Relaxed surfaces of BaTi2As2O (P4/mmm)

Miller indices refer to the conventional cell with roughly a = 4.0 Å, c = 7.3 Å. A slab's termination, or an adsorbate's site, needn't be the most stable one. Unless it was free, the lattice is the bulk crystal's, which may come from another functional.

A (001) slab (16 As, 8 Ba, 8 O and 16 Ti atoms), relaxed in r2SCAN:
48
Lattice="8.1295 0 0 0 8.0411 0 0 0 30.5943" pbc="T T F"
Ba 6.097 2.017 8.466
Ba 2.032 6.037 8.466
As -0.001 0.01 9.818
As 4.066 0.01 9.818
As 0.001 4.03 9.818
As 4.064 4.03 9.818
O 6.097 2.011 11.539
O 2.032 6.032 11.539
Ti 2.032 0.019 11.603
Ti 0.014 1.974 11.615
Ti 4.05 1.974 11.615
Ti 2.032 4.016 11.617
Ti 6.097 4.04 11.603
Ti 4.079 5.994 11.615
Ti 8.115 5.994 11.615
Ti 6.097 8.037 11.617
O 2.032 2.011 11.67
O 6.097 6.032 11.67
As 0.004 0.003 13.387
As 4.061 0.003 13.387
As 4.069 4.024 13.387
As 8.126 4.024 13.387
Ba 2.032 2.02 15.273
Ba 6.097 2.02 15.321
Ba 2.032 6.04 15.321
Ba 6.097 6.04 15.273
As 4.069 0.003 17.207
As 8.126 0.003 17.207
As 0.004 4.024 17.207
As 4.061 4.024 17.207
O 6.097 2.011 18.924
O 2.032 6.032 18.924
Ti 6.097 0.019 18.991
Ti 4.079 1.974 18.979
Ti 8.115 1.974 18.979
Ti 2.032 4.04 18.991
Ti 6.097 4.016 18.978
Ti 0.014 5.994 18.979
Ti 4.05 5.994 18.979
Ti 2.032 8.037 18.978
O 2.032 2.011 19.055
O 6.097 6.032 19.055
As 0.001 0.01 20.776
As 4.064 0.01 20.776
As -0.001 4.03 20.776
As 4.066 4.03 20.776
Ba 2.032 2.017 22.129
Ba 6.097 6.037 22.129

A (101) slab (12 As, 6 Ba, 6 O and 12 Ti atoms), relaxed in r2SCAN with the first 12 atoms held:
36
Lattice="8.0411 0 0 0 8.4404 0 0 0 25.5643" pbc="T T F"
As 4.014 5.477 11.462
As 8.035 5.477 11.462
Ti 2.042 3.915 12.321
Ti 6.062 3.915 12.321
Ba 1.999 8.135 12.321
Ba 6.019 8.135 12.321
As 4.014 2.353 13.179
As 8.035 2.353 13.179
O 2.01 4.894 14.102
Ti 4.014 4.894 14.102
O 6.03 4.894 14.102
Ti 8.035 4.894 14.102
As 0.021 3.601 7.974
As 4.042 3.601 7.974
Ti 2.095 2.088 8.793
Ti 6.115 2.088 8.793
Ba 2.018 6.074 8.83
Ba 6.039 6.074 8.83
As 0.019 0.429 9.418
As 4.04 0.429 9.418
Ti 0.016 2.912 10.546
Ti 4.036 2.912 10.546
O 2.027 2.881 10.568
O 6.048 2.881 10.568
As 0.012 7.441 15.177
As 4.033 7.441 15.177
Ba 2.017 1.768 15.748
Ba 6.038 1.768 15.748
Ti 2.045 5.793 15.938
Ti 6.066 5.793 15.938
As 0.01 4.183 16.75
As 4.03 4.183 16.75
Ti 0.049 6.567 17.605
Ti 4.069 6.567 17.605
O 2.041 6.723 17.76
O 6.062 6.723 17.76

A (113) slab (24 As, 12 Ba, 12 O and 24 Ti atoms, net moment 0.1 μB), relaxed in r2SCAN with the first 26 atoms held:
72
Lattice="11.4345 0 0 2.7648 11.325 0 0 0 27.0024" pbc="T T F"
O 5.623 6.493 11.634
O 11.34 6.493 11.634
As 5.588 9.819 12.149
As 11.305 9.819 12.149
Ba 2.788 1.907 12.563
Ba 8.505 1.907 12.563
Ti 4.201 7.593 12.583
Ti 7.033 7.572 12.565
Ti 9.918 7.593 12.583
Ti 12.75 7.572 12.565
As 2.76 5.326 12.981
As 8.478 5.326 12.981
O 2.733 8.657 13.501
O 8.45 8.657 13.501
As 5.65 0.658 14.016
As 11.367 0.658 14.016
Ba 5.615 4.071 14.43
Ba 11.333 4.071 14.43
Ti 4.143 9.737 14.432
Ti 9.86 9.737 14.432
Ti 7.028 9.757 14.45
Ti 12.745 9.757 14.45
As 5.588 7.49 14.848
As 11.305 7.49 14.848
O 5.56 10.822 15.368
O 11.278 10.822 15.368
As 5.679 5.11 8.365
As 11.394 5.182 8.435
O 11.401 1.827 8.498
Ba 5.63 8.384 8.908
As 3.059 0.968 9.004
As 8.309 0.958 9.023
Ba 11.303 8.439 8.953
Ti 1.296 3.013 9.096
Ti 10.077 3 9.088
Ti 4.233 3.117 9.207
Ti 7.135 3.107 9.215
O 2.802 4.197 9.873
O 8.543 4.191 9.886
As 8.469 7.634 10.219
As 2.757 7.662 10.209
Ba 2.737 11.197 10.395
Ti 1.394 5.413 10.716
Ti 4.208 5.417 10.708
Ti 7.109 5.401 10.739
Ti 9.954 5.372 10.713
Ba 8.433 11.004 10.801
As 5.663 3.123 11.278
As 11.396 3.15 11.301
As 8.45 2.84 15.7
As 2.752 2.864 15.721
Ba 2.741 6.306 16.191
Ti 1.299 0.573 16.26
Ti 4.184 0.593 16.307
Ti 7.013 0.569 16.281
Ti 9.874 0.637 16.301
Ba 8.444 6.118 16.59
As 8.417 9.645 16.794
As 2.706 9.673 16.786
O 5.615 1.793 17.131
O 11.308 1.796 17.118
Ti 1.293 2.87 17.782
Ti 4.195 2.892 17.799
Ti 7.135 2.967 17.903
Ti 9.786 3.004 17.919
As 5.378 5.034 17.983
As 11.563 5.024 17.986
Ba 5.549 8.925 18.092
Ba 11.304 8.879 18.05
O 8.45 4.163 18.506
As 8.455 0.808 18.572
As 2.74 0.878 18.64

A (103) slab (20 As, 10 Ba, 10 O and 20 Ti atoms), relaxed in r2SCAN:
60
Lattice="8.0411 0 0 0 14.2625 0 0 0 26.3408" pbc="T T F"
Ba 2.025 13.492 8.205
As 4.042 11.095 8.423
As 7.997 11.102 8.436
Ti 1.974 6.732 8.455
O 1.988 8.531 8.99
Ti 4.115 8.607 9.236
Ti 7.906 8.648 9.242
As 4.041 5.892 9.314
As 7.96 5.916 9.345
O 6.02 8.564 9.269
Ti 2.035 10.348 10.014
Ti 6.026 10.468 9.993
Ba 6.029 3.245 10.208
Ba 2.013 3.289 10.381
As 0.024 0.628 10.485
As 4.006 0.634 10.49
O 2.013 12.235 10.847
Ti 4.033 12.139 10.936
O 6.029 12.213 11.012
Ti 8.031 12.243 10.977
As 0.006 9.535 11.599
As 3.983 9.528 11.608
Ba 6.01 6.775 11.962
Ti 2.048 13.922 12.041
Ti 6.042 13.964 12.002
Ba 1.99 6.756 12.167
As 4.046 4.061 12.811
As 8.02 4.061 12.802
Ti 0.009 1.354 13.14
O 2.02 1.382 13.172
Ti 4.029 1.406 13.193
O 6.041 1.378 13.16
As 0.026 12.961 13.522
As 3.999 12.962 13.531
Ba 6.01 10.267 14.166
Ti 2.021 3.058 14.331
Ti 6.068 3.1 14.292
Ba 1.989 10.247 14.371
As 4.027 7.487 14.734
As 8.003 7.495 14.725
O 2.008 4.809 15.321
Ti 4.01 4.779 15.356
Ti 0.013 4.884 15.397
O 6.034 4.787 15.487
As 4.045 2.132 15.848
As 8.027 2.126 15.843
Ba 6.033 13.733 15.952
Ba 2.008 13.777 16.125
Ti 2.006 6.555 16.34
Ti 6.055 6.674 16.319
As 0.021 11.13 17.019
As 3.939 11.106 16.988
Ti 0.095 8.415 17.097
Ti 3.886 8.375 17.091
O 1.999 8.459 17.064
O 6.009 8.492 17.343
As 0.022 5.927 17.91
As 3.977 5.92 17.897
Ti 5.994 10.29 17.878
Ba 6.046 3.53 18.128

A (111) slab (16 As, 8 Ba, 8 O and 16 Ti atoms, net moment 0.7 μB), relaxed in r2SCAN with the first 18 atoms held:
48
Lattice="8.4404 0 0 3.915 10.7434 0 0 0 26.4652" pbc="T T F"
Ba 2.263 2.143 11.892
Ti 6.483 2.175 11.921
Ti 7.462 4.832 11.896
Ba 4.22 7.515 11.892
Ti 8.44 7.547 11.921
Ti 9.419 10.204 11.896
As 4.921 4.221 12.586
As 6.878 9.592 12.586
O 5.504 0.97 13.233
O 7.462 6.341 13.233
As 8.045 3.082 13.871
As 10.003 8.454 13.871
Ti 5.504 2.47 14.562
Ba 2.263 5.152 14.559
Ti 6.483 5.184 14.587
Ti 7.462 7.842 14.562
Ba 4.22 10.524 14.559
Ti 8.44 10.556 14.587
O 7.82 0.168 8.187
As 1.452 2.668 8.398
As 3.257 7.666 8.388
Ba 5.712 10.006 8.554
Ba 4.296 4.471 9.102
Ti 7.656 1.658 9.334
Ti 10.649 9.892 9.329
Ti 8.623 4.419 9.486
Ti 9.605 7.15 9.496
As 7.045 6.544 9.638
As 5.046 1.163 9.783
O 7.458 3.321 10.546
O 9.469 8.701 10.579
As 8.118 0.061 11.304
As 10.074 5.426 11.293
As 2.88 1.873 15.178
As 4.842 7.24 15.163
O 5.499 3.987 15.926
O 7.407 9.365 15.876
As 7.964 6.16 16.669
As 5.946 0.729 16.805
Ti 3.346 0.152 17.005
Ti 4.366 2.815 16.968
Ti 6.24 8.188 17.099
Ti 5.214 5.573 17.201
Ba 8.624 2.858 17.327
Ba 11.082 8.038 17.76
As 3.094 4.57 18.103
As 5.155 10.327 18.064
O 5.199 7.112 18.208

A (212) slab (16 As, 8 Ba, 8 O and 16 Ti atoms, net moment 1.3 μB), relaxed in r2SCAN with the first 18 atoms held:
48
Lattice="8.4404 0 0 1.9575 8.7949 0 0 0 28.0433" pbc="T T F"
As 8.045 5.555 11.942
As 2.963 1.132 12.001
O 5.504 3.349 11.974
Ba 2.263 7.736 11.969
Ti 6.483 7.776 11.987
Ti 5.504 5.182 12.786
As 6.088 0.437 13.57
Ba 8.746 2.618 13.598
Ti 4.525 2.657 13.615
As 2.963 4.808 13.629
O 5.504 7.025 13.602
Ti 3.547 0.063 14.414
O 3.547 1.906 15.231
As 6.088 4.112 15.199
Ti 4.525 6.333 15.244
Ba 8.746 6.294 15.226
As 2.963 8.484 15.258
Ti 3.547 3.739 16.043
Ti 7.138 3.054 8.164
As 9.837 7.071 8.468
As 4.81 2.35 8.565
Ba 2.327 0.11 8.749
O 7.348 4.82 8.706
Ti 6.611 0.316 8.904
Ti 7.589 6.515 9.616
As 8.143 1.917 10.17
Ba 2.401 4.186 10.178
O 7.471 8.435 10.34
Ti 6.428 4.142 10.398
As 4.932 6.273 10.361
Ti 5.479 1.511 11.146
Ti 2.57 1.246 16.845
Ba 6.758 1.22 16.775
As 0.968 3.36 16.807
As 6.137 7.79 16.824
O 3.54 5.57 16.87
Ti 3.659 7.425 17.517
O 1.623 0.479 18.435
As 9.436 7.065 18.373
As 4.095 2.712 18.5
Ti 2.647 5.027 18.707
Ba 6.909 4.638 18.937
Ti 1.412 2.424 19.132
Ti 2.549 8.35 19.733
O 1.485 4.135 19.81
Ba 6.785 8.762 19.966
As 4.285 6.514 20.07
As 7.793 1.6 20.382

A (112) slab (20 As, 10 Ba, 10 O and 20 Ti atoms, net moment 0.2 μB), relaxed in r2SCAN with the first 16 atoms held:
60
Lattice="10.9912 0 0 -4.9783 9.7259 0 0 0 27.1146" pbc="T T F"
Ba 0.986 2.668 12.423
O 6.482 2.677 12.429
O -1.503 7.54 12.429
Ba 3.992 7.531 12.423
As -1.807 4.362 13.516
As 1.2 9.225 13.516
Ti 4.978 1.934 13.578
As 3.779 4.307 13.598
Ti 6.482 4.334 13.557
Ti -3.006 6.797 13.578
As -4.206 9.17 13.598
Ti -1.503 9.197 13.557
O 3.475 1.138 14.691
Ba 8.971 1.129 14.685
Ba 0.986 5.992 14.685
O 6.482 6.001 14.691
Ba 7.423 5.482 8.2
O 9.769 0.76 8.315
As 1.155 3.007 8.681
As 4.129 7.351 8.803
As -0.973 7.327 8.858
As 6.954 2.415 8.989
Ti 9.699 2.44 9.148
Ti 8.263 0.144 9.228
Ti 1.722 7.391 9.32
Ti 0.048 5.046 9.406
Ba -3.978 9.449 9.453
Ba 4.043 4.003 10.054
O -1.556 4.265 10.125
O 1.597 9.067 10.212
As 3.74 0.973 11.314
Ti 6.41 1.012 11.318
Ti 7.977 3.439 11.313
As 6.749 5.857 11.308
Ti -0.033 8.35 11.278
As 9.247 1.061 11.365
Ti -1.609 5.89 11.379
As 1.237 5.923 11.383
As 0.735 2.754 15.744
As 3.726 7.612 15.74
Ti 2.003 0.32 15.849
Ti 3.547 2.76 15.779
As 6.213 2.81 15.817
Ti 4.975 5.218 15.797
As -1.768 7.705 15.812
Ti 6.537 7.659 15.815
O -4.61 9.338 16.919
O 3.521 4.404 17.005
Ba -2.06 4.673 17.061
Ti 1.907 3.664 17.732
Ba 0.972 8.953 17.665
Ti 0.249 1.292 17.801
Ti 3.319 6.259 17.916
Ti 4.687 8.548 17.911
As 6.001 6.241 18.125
As 2.938 1.36 18.261
As 8.834 1.356 18.328
As 0.823 5.711 18.423
O 3.175 7.929 18.803
Ba 5.574 3.16 18.92

A (102) slab (16 As, 8 Ba, 8 O and 16 Ti atoms, net moment 2.4 μB), relaxed in r2SCAN with the first 22 atoms held:
48
Lattice="8.1295 0 0 0 10.926 0 0 0 26.688" pbc="T T F"
As 0 9.179 11.934
As 4.065 9.179 11.934
Ba 2.032 1.033 11.98
Ba 6.097 1.033 11.98
As 0 3.806 12.032
As 4.065 3.806 12.032
Ti 0 6.464 12.009
O 2.032 6.488 11.987
Ti 4.065 6.464 12.009
O 6.097 6.488 11.987
Ti 2.032 5.013 13.344
Ti 6.097 5.013 13.344
Ti 0 3.505 14.731
O 2.032 3.529 14.709
Ti 4.065 3.505 14.731
O 6.097 3.529 14.709
As 0 6.22 14.656
As 4.065 6.22 14.656
Ba 2.032 9 14.702
Ba 6.097 9 14.702
As 0 0.847 14.754
As 4.065 0.847 14.754
Ti 2.032 0.288 8.39
As 4.115 1.233 9.107
As 8.079 1.233 9.107
O 2.032 9.502 9.171
As 4.072 6.805 9.277
As 8.122 6.805 9.277
Ba 6.097 4.11 9.384
Ba 2.032 4.2 9.425
Ti 4.178 9.471 9.444
O 6.097 9.463 9.358
Ti 8.016 9.471 9.444
Ti 6.097 7.907 10.622
Ti 2.032 7.965 10.593
Ti 6.097 2.05 16.111
Ti 2.032 2.104 16.073
Ti 0.121 0.529 17.25
O 2.032 0.528 17.331
Ti 3.944 0.529 17.25
Ba 6.097 5.818 17.252
Ba 2.032 5.917 17.295
As 0.011 3.201 17.429
As 4.054 3.201 17.429
O 6.097 0.511 17.507
As 0.052 8.782 17.578
As 4.012 8.782 17.578
Ti 6.097 9.731 18.297

A (113) slab (24 As, 12 Ba, 12 O and 24 Ti atoms, net moment 0.9 μB), relaxed in r2SCAN with the first 28 atoms held:
72
Lattice="11.4345 0 0 2.7648 11.325 0 0 0 26.4878" pbc="T T F"
O 2.733 8.657 11.12
O 8.45 8.657 11.12
As 5.65 0.658 11.634
As 11.367 0.658 11.634
Ba 5.615 4.071 12.048
Ba 11.333 4.071 12.048
Ti 4.143 9.737 12.05
Ti 9.86 9.737 12.05
Ti 7.028 9.757 12.068
Ti 12.745 9.757 12.068
As 5.588 7.49 12.467
As 11.305 7.49 12.467
O 5.56 10.822 12.987
O 11.278 10.822 12.987
As 2.76 2.823 13.501
As 8.478 2.823 13.501
Ti 1.373 0.597 13.935
Ti 4.205 0.576 13.917
Ti 7.091 0.597 13.935
Ti 9.923 0.576 13.917
Ba 2.726 6.236 13.915
Ba 8.443 6.236 13.915
As 2.698 9.654 14.334
As 8.415 9.654 14.334
O 5.623 1.661 14.854
O 11.34 1.661 14.854
As 5.588 4.987 15.368
As 11.305 4.987 15.368
As 2.78 7.31 7.845
As 8.507 7.288 7.852
As 5.763 3.207 8.407
As 11.378 3.175 8.436
Ba 8.447 10.549 8.383
Ba 2.714 10.568 8.388
Ti 4.22 5.241 8.645
Ti 9.974 5.234 8.671
Ti 1.431 5.289 8.661
Ti 7.095 5.327 8.701
O 5.628 6.376 9.403
O 11.356 6.36 9.395
As 5.576 9.822 9.694
As 11.297 9.809 9.699
Ba 2.787 1.856 10.233
Ti 4.185 7.583 10.198
Ti 7.005 7.622 10.219
Ti 9.909 7.561 10.2
Ti 12.735 7.588 10.204
Ba 8.503 1.839 10.269
As 2.787 5.254 10.759
As 8.5 5.259 10.76
Ba 5.563 8.396 15.693
Ba 11.28 8.396 15.691
Ti 1.354 2.681 15.837
Ti 7.07 2.683 15.837
Ti 4.183 2.747 15.896
Ti 9.901 2.748 15.897
As 2.774 0.437 16.248
As 8.492 0.437 16.247
O 2.722 3.885 16.74
O 8.439 3.884 16.743
As 2.676 7.16 17.286
As 8.394 7.159 17.287
Ti 4.144 5.146 17.48
Ti 6.943 5.052 17.494
Ti 9.863 5.144 17.479
Ti 12.661 5.052 17.495
Ba 2.683 10.892 17.522
Ba 8.402 10.893 17.521
As 5.598 2.718 18.04
As 11.317 2.717 18.04
O 5.567 5.773 18.441
O 11.285 5.772 18.442

A (111) slab (16 As, 8 Ba, 8 O and 16 Ti atoms), relaxed in r2SCAN with the first 20 atoms held:
48
Lattice="8.4404 0 0 3.915 10.7434 0 0 0 25.8265" pbc="T T F"
Ti 7.462 1.823 11.257
Ba 4.22 4.505 11.254
Ti 8.44 4.537 11.282
Ti 9.419 7.195 11.257
Ba 6.178 9.877 11.254
Ti 10.398 9.909 11.282
As 4.921 1.211 11.948
As 6.878 6.583 11.948
O 7.462 3.332 12.594
O 9.419 8.704 12.594
As 8.045 0.073 13.233
As 10.003 5.444 13.233
Ba 2.263 2.143 13.92
Ti 6.483 2.175 13.948
Ti 7.462 4.832 13.923
Ba 4.22 7.515 13.92
Ti 8.44 7.547 13.948
Ti 9.419 10.204 13.923
As 4.921 4.221 14.614
As 6.878 9.592 14.614
As 3.212 4.862 7.675
As 5.17 10.234 7.675
Ba 4.283 1.451 8.446
Ba 6.241 6.823 8.446
Ti 8.594 1.417 8.787
Ti 9.567 4.107 8.797
Ti 10.551 6.789 8.787
Ti 11.524 9.479 8.797
As 7.005 3.51 8.99
As 8.963 8.882 8.99
O 7.448 0.315 9.914
O 9.405 5.687 9.914
As 1.647 2.395 10.579
As 3.605 7.766 10.579
O 5.527 0.968 15.278
O 7.484 6.34 15.278
As 8.079 3.082 15.888
As 10.036 8.453 15.888
Ti 5.301 2.568 16.53
Ti 6.293 5.207 16.506
Ti 7.258 7.939 16.53
Ti 8.251 10.579 16.506
Ba 2.28 5.171 16.73
Ba 4.237 10.543 16.73
As 3.048 1.838 17.251
As 5.006 7.21 17.251
O 5.674 3.945 17.665
O 7.632 9.317 17.665

A (302) slab (20 As, 10 Ba, 10 O and 20 Ti atoms, net moment 1 μB), relaxed in r2SCAN with the first 25 atoms held:
60
Lattice="4.0648 0 0 0 23.6033 0 0 0 29.6321" pbc="T T F"
Ti 2.032 6.957 12.305
Ba 2.032 2.796 12.93
As 0 8.633 12.912
O 2.032 14.594 12.94
Ti 0 14.583 12.97
As 0 20.56 12.957
Ti 2.032 22.236 13.565
As 0 0.308 14.172
Ti 0 6.259 14.23
O 2.032 6.27 14.2
As 0 12.236 14.217
Ba 2.032 18.075 14.19
Ti 2.032 13.911 14.825
Ba 2.032 9.751 15.45
As 0 15.587 15.432
As 0 3.911 15.477
Ti 0 21.538 15.49
O 2.032 21.549 15.46
Ti 2.032 5.587 16.085
Ba 2.032 1.427 16.71
As 0 7.263 16.692
O 2.032 13.225 16.72
As 0 19.19 16.737
Ti 0 13.214 16.75
Ti 2.032 20.866 17.345
O 2.032 0.796 7.924
Ti 0 0.594 8.099
O 2.032 15.787 9.082
As 0 21.886 9.125
Ba 2.032 3.952 9.238
Ti 0 15.664 9.306
Ti 2.032 23.565 9.771
As 0 1.685 10.39
O 2.032 7.69 10.393
As 0 13.448 10.449
Ba 2.032 19.652 10.494
Ti 0 7.576 10.578
Ti 2.032 15.177 11.006
As 0 16.958 11.48
As 0 5.268 11.622
Ti 0 22.906 11.698
O 2.032 22.904 11.678
Ba 2.032 11.248 11.792
O 2.032 4.861 17.944
As 0 22.599 17.916
Ti 0 4.875 17.955
As 0 10.886 18.078
Ba 2.032 16.641 18.402
Ti 2.032 12.624 18.527
Ba 2.032 8.268 19.189
As 0 14.096 19.202
Ti 0 20.231 19.209
O 2.032 20.25 19.223
As 0 2.659 19.444
Ti 2.032 4.354 19.778
As 0 5.974 20.364
Ba 2.032 23.595 20.465
As 0 18.093 20.66
Ti 2.032 19.697 21.055
As 0 21.351 21.622
